Relaxed structures from a DFT study of the reaction RhCl(CO)2* → RhCl(CO)* + CO* on Rh(111) precovered with 4.0 NH per nm²

They can include metastable forms and reference structures, such as a clean host or a free molecule. Learned potentials proposed many of the starting structures, and made any amorphous part.

A slab (H4N4Rh64), relaxed in rev-vdW-DF2 with the first 32 atoms held:
72
Lattice="10.7803 0 0 -5.3901 9.336 0 0 0 22.5" pbc="T T F"
Rh 0 1.556 6
Rh 2.695 1.556 6
Rh 5.39 1.556 6
Rh 8.085 1.556 6
Rh -1.347 3.89 6
Rh 1.347 3.89 6
Rh 4.043 3.89 6
Rh 6.738 3.89 6
Rh -2.695 6.224 6
Rh 0 6.224 6
Rh 2.695 6.224 6
Rh 5.39 6.224 6
Rh -4.043 8.558 6
Rh -1.348 8.558 6
Rh 1.348 8.558 6
Rh 4.043 8.558 6
Rh 1.347 0.778 8.2
Rh 4.043 0.778 8.2
Rh 6.738 0.778 8.2
Rh 9.433 0.778 8.2
Rh 0 3.112 8.2
Rh 2.695 3.112 8.2
Rh 5.39 3.112 8.2
Rh 8.085 3.112 8.2
Rh -1.347 5.446 8.2
Rh 1.347 5.446 8.2
Rh 4.043 5.446 8.2
Rh 6.738 5.446 8.2
Rh -2.695 7.78 8.2
Rh 0 7.78 8.2
Rh 2.695 7.78 8.2
Rh 5.39 7.78 8.2
Rh -1.343 2.336 10.346
Rh 2.699 4.674 10.348
Rh -1.348 7.005 10.344
Rh -2.699 9.333 10.341
Rh 1.356 2.336 10.382
Rh 4.035 2.332 10.375
Rh 6.724 2.339 10.357
Rh -2.695 4.679 10.368
Rh 0.008 4.683 10.378
Rh 5.375 4.681 10.373
Rh -4.034 7.012 10.39
Rh 1.357 6.993 10.405
Rh 4.042 6.998 10.354
Rh -0.018 9.319 10.397
Rh 2.683 9.321 10.364
Rh 5.393 9.326 10.372
Rh -0.057 1.584 12.527
Rh 5.427 1.58 12.534
Rh 8.071 1.566 12.529
Rh -1.361 3.849 12.523
Rh 6.736 3.897 12.542
Rh 1.341 8.604 12.535
Rh 2.696 1.565 12.583
Rh 4.071 3.849 12.611
Rh 1.294 3.866 12.605
Rh -2.727 6.167 12.627
Rh -0.014 6.226 12.584
Rh 5.425 6.223 12.614
Rh -4.065 8.582 12.6
Rh 4.032 8.629 12.607
Rh 2.675 6.233 12.748
Rh -1.329 8.568 12.781
N 2.594 0.086 13.844
N 2.672 4.536 13.82
N 4.134 7.1 13.817
N -1.353 6.87 13.852
H 2.687 4.473 14.845
H 4.192 7.125 14.843
H 2.528 0.11 14.869
H -1.359 6.804 14.878
